Relaxed structures from a DFT study of the Σ41 (338)[1-10] symmetric tilt grain boundary in bcc Nb

They can include metastable forms and reference structures, such as a clean host or a free molecule. Learned potentials proposed many of the starting structures, and made any amorphous part.

One form of the boundary (Nb68), relaxed in r2SCAN:
68
Lattice="4.6718 0 0 -2.3359 10.5761 0 0 0 25.1284" pbc="T T T"
Nb -1.168 7.357 0.145
Nb 3.504 4.399 0.707
Nb 3.504 1.537 1.027
Nb 1.168 9.365 1.215
Nb 1.168 6.519 1.632
Nb 1.168 3.58 2.179
Nb 1.168 0.785 2.484
Nb -1.168 8.605 2.668
Nb -1.168 5.71 3.101
Nb 3.504 2.798 3.659
Nb 3.504 0.052 3.945
Nb 1.168 7.824 4.119
Nb 1.168 4.877 4.537
Nb 1.168 2.041 5.255
Nb -1.168 9.859 5.373
Nb -1.168 7.002 5.506
Nb 3.504 4.023 6.011
Nb 3.504 1.276 6.668
Nb 1.168 9.07 6.742
Nb 1.168 6.194 6.795
Nb 1.168 0.599 8.142
Nb 1.168 3.405 8.142
Nb -1.168 8.305 8.138
Nb -1.168 5.359 8.178
Nb 1.168 6.544 9.447
Nb 1.168 9.548 9.513
Nb 3.504 1.815 9.595
Nb 3.504 4.503 10.492
Nb -1.168 7.427 10.761
Nb -1.168 10.264 10.903
Nb 1.168 2.5 11.073
Nb 1.168 5.349 11.902
Nb 1.168 8.247 12.151
Nb 3.504 0.447 12.308
Nb 3.504 3.219 12.709
Nb -1.168 6.177 13.271
Nb -1.168 9.039 13.591
Nb 1.168 1.211 13.779
Nb 1.168 4.057 14.196
Nb 1.168 6.996 14.743
Nb 1.168 9.791 15.048
Nb 3.504 1.971 15.232
Nb 3.504 4.866 15.665
Nb -1.168 7.778 16.223
Nb -1.168 10.525 16.51
Nb 1.168 2.752 16.683
Nb 1.168 5.699 17.101
Nb 1.168 8.535 17.819
Nb 3.504 0.717 17.938
Nb 3.504 3.574 18.07
Nb -1.168 6.553 18.575
Nb -1.168 9.3 19.232
Nb 1.168 1.506 19.306
Nb 1.168 4.382 19.359
Nb 3.504 2.271 20.702
Nb 3.504 5.217 20.743
Nb 1.168 7.171 20.706
Nb 1.168 9.977 20.706
Nb 1.168 4.032 22.011
Nb 1.168 1.028 22.077
Nb -1.168 8.762 22.159
Nb -1.168 6.073 23.056
Nb 3.504 3.149 23.325
Nb 3.504 0.312 23.467
Nb 1.168 8.076 23.637
Nb 1.168 5.227 24.467
Nb 1.168 2.329 24.715
Nb -1.168 10.13 24.872

One form of the boundary (Nb74), relaxed in r2SCAN:
74
Lattice="4.6718 0 0 -2.3359 10.5761 0 0 0 27.3774" pbc="T T T"
Nb 1.168 2.596 0.18
Nb -1.168 10.286 0.691
Nb -1.168 7.418 1.18
Nb 3.504 4.63 1.384
Nb 3.504 1.798 1.68
Nb 1.168 9.441 2.198
Nb 1.168 6.645 2.639
Nb 1.168 3.846 2.824
Nb 1.168 0.975 3.067
Nb -1.168 8.704 3.819
Nb -1.168 5.884 4.051
Nb 3.504 3.06 4.209
Nb 3.504 0.138 4.437
Nb 1.168 8.031 5.298
Nb 1.168 5.224 5.453
Nb 1.168 2.254 5.578
Nb -1.168 9.711 6.582
Nb 3.504 0.944 6.772
Nb 3.504 3.948 6.844
Nb -1.168 6.871 6.8
Nb 1.168 1.788 8.219
Nb 1.168 4.794 8.19
Nb 1.168 7.671 8.233
Nb 1.168 10.412 9.081
Nb 3.504 2.772 9.443
Nb -1.168 5.659 9.523
Nb -1.168 8.493 9.637
Nb 1.168 0.742 10.608
Nb 1.168 3.659 10.789
Nb 1.168 6.467 10.947
Nb 1.168 9.228 11.366
Nb 3.504 1.578 11.959
Nb 3.504 4.44 12.231
Nb -1.168 7.215 12.388
Nb -1.168 10.041 12.919
Nb 1.168 2.401 13.405
Nb 1.168 5.203 13.646
Nb 1.168 7.98 13.868
Nb 3.504 0.29 14.38
Nb 3.504 3.158 14.868
Nb -1.168 5.946 15.073
Nb -1.168 8.778 15.368
Nb 1.168 1.135 15.886
Nb 1.168 3.931 16.327
Nb 1.168 6.73 16.513
Nb 1.168 9.601 16.756
Nb 3.504 1.872 17.508
Nb 3.504 4.692 17.74
Nb -1.168 7.516 17.898
Nb -1.168 10.438 18.126
Nb 1.168 2.545 18.987
Nb 1.168 5.352 19.142
Nb 1.168 8.323 19.267
Nb 3.504 0.865 20.27
Nb 3.504 3.706 20.488
Nb -1.168 6.628 20.533
Nb -1.168 9.632 20.46
Nb 1.168 2.905 21.921
Nb 1.168 5.782 21.879
Nb 1.168 8.788 21.908
Nb 1.168 0.164 22.77
Nb -1.168 7.804 23.132
Nb 3.504 4.917 23.212
Nb 3.504 2.083 23.326
Nb 1.168 9.835 24.297
Nb 1.168 6.917 24.478
Nb 1.168 4.109 24.636
Nb 1.168 1.348 25.055
Nb -1.168 8.998 25.647
Nb -1.168 6.136 25.919
Nb 3.504 3.361 26.077
Nb 3.504 0.535 26.608
Nb 1.168 8.175 27.094
Nb 1.168 5.373 27.335

One form of the boundary (Nb138), relaxed in r2SCAN:
138
Lattice="9.3435 0 0 2.3359 10.5761 0 0 0 25.4578" pbc="T T T"
Nb 2.34 5.982 0.087
Nb 7.005 5.961 0.084
Nb 2.353 3.227 0.328
Nb 6.995 3.214 0.321
Nb 2.361 0.337 0.764
Nb 6.984 0.334 0.776
Nb 4.708 8.008 1.261
Nb 9.306 8.003 1.262
Nb 4.695 5.24 1.56
Nb 9.323 5.229 1.552
Nb 4.678 2.449 1.786
Nb 9.338 2.435 1.764
Nb 2.334 10.097 2.196
Nb 7.009 10.082 2.224
Nb 2.337 7.206 2.697
Nb 7.007 7.21 2.878
Nb 2.34 4.449 2.999
Nb 7.004 4.478 3.023
Nb 2.322 1.625 3.196
Nb 7.022 1.628 3.208
Nb 4.756 9.245 3.647
Nb 9.258 9.239 3.655
Nb 4.712 6.473 4.297
Nb 9.306 6.462 4.297
Nb 4.675 3.699 4.41
Nb 9.341 3.687 4.4
Nb 4.671 0.822 4.517
Nb 9.344 0.836 4.566
Nb 2.336 8.478 4.931
Nb 2.348 5.773 5.697
Nb 2.374 2.986 5.803
Nb 6.972 3.008 5.818
Nb 7.001 5.843 5.816
Nb 2.389 0.042 5.906
Nb 6.951 0.046 5.911
Nb 7.005 8.624 5.875
Nb 4.672 1.386 7.14
Nb 9.343 1.75 7.163
Nb 4.664 4.418 7.194
Nb 9.356 4.469 7.192
Nb 9.446 7.257 7.241
Nb 2.331 9.563 7.203
Nb 4.57 7.281 7.254
Nb 4.862 9.985 8.347
Nb 9.144 9.981 8.352
Nb 2.388 2.302 8.538
Nb 6.954 2.313 8.538
Nb 2.36 5.093 8.639
Nb 6.986 5.106 8.631
Nb 7.009 7.852 8.801
Nb 2.332 7.864 9.155
Nb 4.673 0.207 9.722
Nb 9.339 0.244 9.738
Nb 4.664 3.111 9.901
Nb 9.35 3.09 9.941
Nb 4.687 5.867 10.046
Nb 9.327 5.829 10.053
Nb 4.693 8.634 10.565
Nb 9.317 8.616 10.568
Nb 2.351 1.012 11.089
Nb 6.99 1.014 11.086
Nb 2.355 3.859 11.357
Nb 6.988 3.876 11.35
Nb 2.338 6.605 11.595
Nb 6.999 6.595 11.554
Nb 7.006 9.426 12.039
Nb 2.333 9.467 12.055
Nb 4.672 1.811 12.535
Nb 9.343 1.795 12.535
Nb 4.674 4.615 12.813
Nb 9.339 4.594 12.816
Nb 9.327 7.35 13.057
Nb 4.685 7.362 13.05
Nb 4.695 10.242 13.505
Nb 9.318 10.239 13.493
Nb 2.373 2.573 13.991
Nb 6.971 2.568 13.99
Nb 2.357 5.347 14.281
Nb 6.984 5.336 14.289
Nb 2.342 8.141 14.492
Nb 7.002 8.127 14.515
Nb 9.345 0.48 14.925
Nb 4.671 0.494 14.953
Nb 9.342 3.37 15.426
Nb 4.672 3.366 15.607
Nb 9.34 6.128 15.728
Nb 4.675 6.098 15.752
Nb 4.657 8.948 15.937
Nb 9.357 8.951 15.925
Nb 2.421 1.337 16.383
Nb 6.924 1.331 16.376
Nb 2.374 4.115 17.026
Nb 6.967 4.103 17.026
Nb 2.338 6.889 17.129
Nb 7.005 6.877 17.139
Nb 7.008 9.754 17.246
Nb 2.336 9.74 17.295
Nb 9.343 2.098 17.66
Nb 9.332 4.803 18.426
Nb 4.678 4.733 18.545
Nb 4.708 7.568 18.547
Nb 9.306 7.591 18.532
Nb 4.674 1.952 18.604
Nb 4.728 10.53 18.64
Nb 9.29 10.534 18.635
Nb 9.349 1.013 19.931
Nb 2.324 6.107 19.92
Nb 7.015 6.158 19.922
Nb 2.337 8.826 19.892
Nb 7.007 9.19 19.869
Nb 2.234 3.319 19.97
Nb 7.11 3.295 19.982
Nb 2.536 0.595 21.081
Nb 6.817 0.591 21.076
Nb 4.726 8.263 21.267
Nb 9.291 8.274 21.266
Nb 4.693 5.47 21.36
Nb 9.319 5.484 21.368
Nb 4.67 2.724 21.53
Nb 9.348 2.712 21.884
Nb 2.34 10.332 22.467
Nb 7.007 10.369 22.451
Nb 7.015 7.465 22.63
Nb 2.329 7.486 22.67
Nb 2.353 4.747 22.782
Nb 6.993 4.709 22.775
Nb 6.987 1.942 23.294
Nb 2.363 1.96 23.297
Nb 4.689 9.562 23.814
Nb 9.329 9.564 23.818
Nb 4.691 6.7 24.079
Nb 9.325 6.717 24.086
Nb 4.68 3.981 24.283
Nb 9.341 3.971 24.324
Nb 4.673 1.15 24.768
Nb 9.346 1.109 24.784
Nb 2.337 8.781 25.264
Nb 7.007 8.765 25.264

One form of the boundary (Nb68), relaxed in r2SCAN:
68
Lattice="4.6718 0 0 -2.3359 10.5761 0 0 0 25.0535" pbc="T T T"
Nb 0.369 7.727 0.116
Nb 0.352 4.917 0.367
Nb 0.352 2.057 0.655
Nb -1.969 9.753 1.16
Nb 2.7 6.949 1.57
Nb 2.656 4.151 1.779
Nb 2.703 1.244 2.111
Nb 0.414 8.952 2.643
Nb 0.294 6.217 3.028
Nb 0.263 3.42 3.172
Nb 0.501 0.505 3.572
Nb 2.702 8.243 4.279
Nb 2.473 2.7 4.523
Nb 2.499 5.522 4.451
Nb 0.856 10.206 5.073
Nb 0 2.007 5.92
Nb 0 4.668 5.92
Nb 0 7.382 5.92
Nb -0.856 10.206 6.768
Nb 2.199 2.7 7.318
Nb 2.173 5.522 7.39
Nb 1.97 8.243 7.562
Nb 4.171 0.505 8.269
Nb -0.263 3.42 8.669
Nb -0.294 6.217 8.813
Nb -0.414 8.952 9.198
Nb 1.969 1.244 9.73
Nb 2.016 4.151 10.062
Nb 1.972 6.949 10.271
Nb 1.969 9.753 10.681
Nb -0.352 2.057 11.186
Nb -0.352 4.917 11.474
Nb -0.369 7.727 11.725
Nb 1.992 0 12.184
Nb 1.967 2.849 12.642
Nb 1.984 5.659 12.893
Nb 1.984 8.52 13.182
Nb 4.305 0.823 13.686
Nb -0.364 3.627 14.097
Nb -0.32 6.425 14.306
Nb -0.367 9.332 14.638
Nb 1.922 1.624 15.17
Nb 2.042 4.359 15.555
Nb 2.073 7.156 15.699
Nb 1.835 10.072 16.099
Nb -0.366 2.333 16.805
Nb -0.163 5.054 16.978
Nb -0.137 7.876 17.049
Nb 1.48 0.37 17.6
Nb 2.336 3.194 18.447
Nb 2.336 5.908 18.447
Nb 2.336 8.569 18.447
Nb 3.192 0.37 19.294
Nb 0.137 7.876 19.845
Nb 0.163 5.054 19.917
Nb 0.366 2.333 20.089
Nb -1.835 10.072 20.795
Nb 2.598 7.156 21.196
Nb 2.63 4.359 21.339
Nb 2.75 1.624 21.725
Nb 0.367 9.332 22.256
Nb 0.32 6.425 22.589
Nb 0.364 3.627 22.797
Nb 0.367 0.823 23.208
Nb 2.688 8.52 23.712
Nb 2.687 5.659 24.001
Nb 2.705 2.849 24.252
Nb 2.68 0 24.711

The cleaved cell (Nb74, net moment 1.3 μB), relaxed in r2SCAN:
74
Lattice="4.6718 0 0 -2.3359 10.5761 0 0 0 40.3777" pbc="T T F"
Nb 1.17 1.883 7.148
Nb 1.17 4.725 7.313
Nb 1.17 7.486 7.587
Nb 1.17 10.501 7.976
Nb 3.506 2.807 8.299
Nb -1.166 5.648 8.596
Nb -1.166 8.445 8.865
Nb 1.17 0.744 9.398
Nb 1.17 3.597 9.72
Nb 1.17 6.414 10.023
Nb 1.17 9.218 10.311
Nb 3.506 1.516 10.846
Nb 3.506 4.37 11.203
Nb -1.166 7.226 11.47
Nb -1.166 10.08 11.854
Nb 1.17 2.382 12.319
Nb 1.17 5.2 12.607
Nb 1.17 8.034 12.875
Nb 3.506 0.315 13.321
Nb 3.506 3.154 13.796
Nb -1.166 5.936 14.052
Nb -1.166 8.791 14.364
Nb 1.17 1.137 14.833
Nb 1.17 3.925 15.28
Nb 1.17 6.725 15.479
Nb 1.17 9.612 15.728
Nb 3.506 1.878 16.458
Nb 3.506 4.691 16.702
Nb -1.166 7.512 16.866
Nb -1.166 10.446 17.083
Nb 1.17 2.534 17.943
Nb 1.17 5.336 18.117
Nb 1.17 8.315 18.244
Nb 3.506 0.866 19.229
Nb -1.166 9.646 19.425
Nb 3.506 3.704 19.455
Nb -1.166 6.638 19.504
Nb 1.17 5.769 20.838
Nb 1.17 2.886 20.877
Nb 1.17 8.788 20.87
Nb 1.17 0.148 21.748
Nb -1.166 7.791 22.09
Nb 3.506 4.892 22.17
Nb 3.506 2.052 22.284
Nb 1.17 9.812 23.278
Nb 1.17 6.887 23.433
Nb 1.17 4.09 23.591
Nb 1.17 1.333 24.027
Nb -1.166 8.984 24.604
Nb -1.166 6.105 24.879
Nb 3.506 3.335 25.055
Nb 3.506 0.521 25.595
Nb 1.17 8.17 26.027
Nb 1.17 5.349 26.294
Nb 1.17 2.575 26.566
Nb -1.166 10.306 27.058
Nb -1.166 7.455 27.481
Nb 3.506 4.621 27.747
Nb 3.506 1.813 28.05
Nb 1.17 9.516 28.53
Nb 1.17 6.666 28.884
Nb 1.17 3.809 29.16
Nb 1.17 0.952 29.524
Nb -1.166 8.658 30.076
Nb -1.166 5.846 30.339
Nb 3.506 3.04 30.64
Nb 3.506 0.197 30.991
Nb 1.17 7.891 31.504
Nb 1.17 5.094 31.77
Nb 1.17 2.265 32.061
Nb -1.166 9.97 32.399
Nb -1.166 6.926 32.769
Nb 3.506 4.18 33.067
Nb 3.506 1.38 33.23

The cleaved cell (Nb74, net moment 0.7 μB), relaxed in r2SCAN:
74
Lattice="4.6718 0 0 -2.3359 10.5761 0 0 0 40.3777" pbc="T T F"
Nb 1.17 7.594 6.931
Nb 1.17 10.382 7.175
Nb 3.506 2.577 7.51
Nb -1.166 5.544 7.828
Nb -1.166 8.444 8.096
Nb 1.17 0.723 8.493
Nb 1.17 3.525 8.782
Nb 1.17 6.391 9.187
Nb 1.17 9.24 9.533
Nb 3.506 1.497 9.927
Nb 3.506 4.295 10.217
Nb -1.166 7.147 10.611
Nb -1.166 10.023 11.037
Nb 1.17 2.315 11.424
Nb 1.17 5.137 11.723
Nb 1.17 7.989 12.047
Nb 3.506 0.303 12.456
Nb 3.506 3.139 12.882
Nb -1.166 5.908 13.153
Nb -1.166 8.78 13.502
Nb 1.17 1.131 13.967
Nb 1.17 3.898 14.39
Nb 1.17 6.695 14.613
Nb 1.17 9.594 14.88
Nb 3.506 1.862 15.576
Nb 3.506 4.668 15.801
Nb -1.166 7.495 16.003
Nb -1.166 10.436 16.236
Nb 1.17 2.533 17.053
Nb 1.17 5.333 17.216
Nb 1.17 8.306 17.353
Nb 3.506 0.856 18.365
Nb 3.506 3.684 18.567
Nb -1.166 6.607 18.62
Nb -1.166 9.612 18.56
Nb 1.17 2.878 20.005
Nb 1.17 5.748 19.962
Nb 1.17 8.762 19.998
Nb 1.17 0.138 20.863
Nb -1.166 7.77 21.218
Nb 3.506 4.878 21.292
Nb 3.506 2.052 21.405
Nb 1.17 9.802 22.387
Nb 1.17 6.87 22.551
Nb 1.17 4.068 22.715
Nb 1.17 1.312 23.156
Nb -1.166 8.964 23.73
Nb -1.166 6.089 23.994
Nb 3.506 3.309 24.17
Nb 3.506 0.503 24.72
Nb 1.17 8.15 25.158
Nb 1.17 5.321 25.415
Nb 1.17 2.528 25.676
Nb -1.166 10.251 26.172
Nb -1.166 7.404 26.599
Nb 3.506 4.571 26.843
Nb 3.506 1.754 27.17
Nb 1.17 9.466 27.668
Nb 1.17 6.635 28.024
Nb 1.17 3.788 28.259
Nb 1.17 0.92 28.657
Nb -1.166 8.656 29.161
Nb -1.166 5.829 29.428
Nb 3.506 2.937 29.712
Nb 3.506 0.1 30.125
Nb 1.17 7.84 30.698
Nb 1.17 4.942 30.828
Nb 1.17 2.122 31.166
Nb -1.166 9.82 31.564
Nb -1.166 6.925 31.979
Nb 3.506 4.176 32.272
Nb 3.506 1.275 32.425
Nb 1.17 5.997 33.188
Nb 1.17 3.3 33.446
